Relaxed surfaces of Ba2SrIrO6 (C2/m)

Miller indices refer to the conventional cell with roughly a = 10.4 Å, b = 6.0 Å, c = 6.1 Å, beta = 124.9°. A slab's termination, or an adsorbate's site, needn't be the most stable one. Unless it was free, the lattice is the bulk crystal's, which may come from another functional.

A (11-1) slab (8 Ba, 4 Ir, 24 O and 4 Sr atoms), relaxed in r2SCAN with the first 20 atoms held:
40
Lattice="6.0158 0 0 -0.0305 6.0818 0 0 0 31.2857" pbc="T T F"
O 4.819 4.632 12.183
Ir 5.99 0.083 12.448
O 4.442 1.237 12.422
Sr 2.966 3.124 12.448
O 1.491 5.011 12.475
O 1.114 1.616 12.714
O 5.766 5.974 14.36
Ba 2.966 0.094 14.568
Ba 5.964 3.196 14.611
O 3.133 3.398 14.82
O 1.8 1.674 16.466
Sr 5.963 0.166 16.731
Ir 2.94 3.207 16.731
O 1.393 4.361 16.705
O 4.488 2.053 16.758
O 4.081 4.74 16.997
O 2.747 3.016 18.643
Ba 2.945 0.239 18.894
Ba 5.932 3.218 18.851
O 0.114 0.44 19.103
Sr 6.003 0.033 7.993
O 1.678 1.763 7.99
O 4.338 1.76 8.312
O 1.65 4.424 8.335
Ir 2.961 3.059 8.395
O 4.3 4.419 8.51
O 2.758 2.832 10.208
Ba 5.973 3.044 10.238
Ba 3.009 0.026 10.273
O 0.146 0.26 10.493
O 4.778 4.799 20.773
Ir 5.957 0.262 21.03
O 4.396 1.403 21.009
O 1.459 5.183 21.022
Sr 2.9 3.271 21.057
O 1.052 1.805 21.255
O 5.818 0.072 22.95
Ba 3.013 0.118 22.999
Ba 5.773 3.46 22.994
O 3.345 3.775 23.371

A (100) slab (12 Ba, 6 Ir, 36 O and 6 Sr atoms), relaxed in r2SCAN with the first 20 atoms held:
60
Lattice="8.5676 0 0 -0.1549 8.5745 0 0 0 27.0003" pbc="T T F"
O 0.009 2.286 12.172
O 1.912 4.229 12.166
O 4.215 6.573 12.172
O 6.119 8.517 12.166
Ir 0.004 4.195 12.455
Sr 4.288 4.195 12.455
Sr -0.074 8.483 12.455
Ir 4.21 8.483 12.455
O 4.36 1.818 12.739
O 6.663 4.161 12.744
O -0.002 6.105 12.739
O 2.302 8.449 12.744
O 0.292 3.918 14.342
O 4.498 8.205 14.342
Ba 2.227 2.009 14.612
Ba 6.466 2.048 14.565
Ba 2.105 6.336 14.565
Ba 6.433 6.297 14.612
O 8.401 0.14 14.834
O 4.04 4.427 14.834
Sr -0.027 4.227 8.01
Sr 4.179 8.514 8.01
O 4.232 2.36 8.093
O 6.121 4.264 8.065
O 8.438 6.647 8.093
O 1.76 8.552 8.065
Ir 4.279 4.207 8.398
Ir -0.082 8.494 8.398
O 0.025 1.832 8.491
O 2.365 4.232 8.497
O 4.231 6.119 8.491
O 6.572 8.52 8.497
Ba 2.156 2.083 10.235
O 4.527 3.983 10.206
Ba 6.362 6.371 10.235
O 0.166 8.271 10.206
Ba 6.484 2.043 10.299
Ba 2.123 6.33 10.299
O 4.102 0.159 10.516
O 8.309 4.446 10.516
O 4.482 2.256 16.473
O 0.121 6.543 16.473
O 1.961 0.11 16.574
O 6.167 4.397 16.574
Sr -0.023 4.112 16.756
Ir 4.241 4.168 16.75
Sr 4.183 8.4 16.756
Ir -0.12 8.455 16.75
O 2.343 3.901 16.907
O 6.55 8.188 16.907
O 8.356 1.767 16.989
O 3.995 6.054 16.989
Ba 2.256 1.885 18.697
Ba 6.206 1.962 18.695
O 4.448 3.953 18.656
Ba 1.845 6.249 18.695
Ba 6.462 6.172 18.697
O 0.086 8.241 18.656
O 4.244 0.484 19.064
O 8.451 4.771 19.064
